Relaxed structures from a DFT study of the gas-phase oxidative addition MoCl4 + SiH4 → MoH(SiH3)Cl4

They can include metastable forms and fragments. Learned potentials proposed many of the starting structures.

A free molecule (4 Cl, 4 H, 1 Mo and 1 Si atoms, singlet), relaxed in ωB97X-D3(BJ):
10
pbc="F F F"
Mo -0.563 0.863 -0.643
Cl -2.046 -0.716 -1.152
Cl 1.06 1.937 0.512
Cl 0.911 0.196 -2.274
Cl -2.113 2.396 0.061
H -0.901 0.327 0.854
Si 0.733 -0.979 0.5
H 0.204 -2.262 -0.014
H 0.547 -0.923 1.97
H 2.168 -0.839 0.185

The reactants' complex (4 Cl, 4 H, 1 Mo and 1 Si atoms, triplet), relaxed in ωB97X-D3(BJ):
10
pbc="F F F"
Mo -0.812 -0.774 -0.911
Cl 1.323 -1.132 -1.507
Cl -1.703 -2.194 0.566
Cl -1.799 -1.568 -2.77
Cl -1.656 1.305 -0.965
Si 0.963 0.913 1.1
H 2.123 0.22 1.7
H 1.321 1.634 -0.132
H 0.271 1.788 2.072
H -0.03 -0.193 0.847
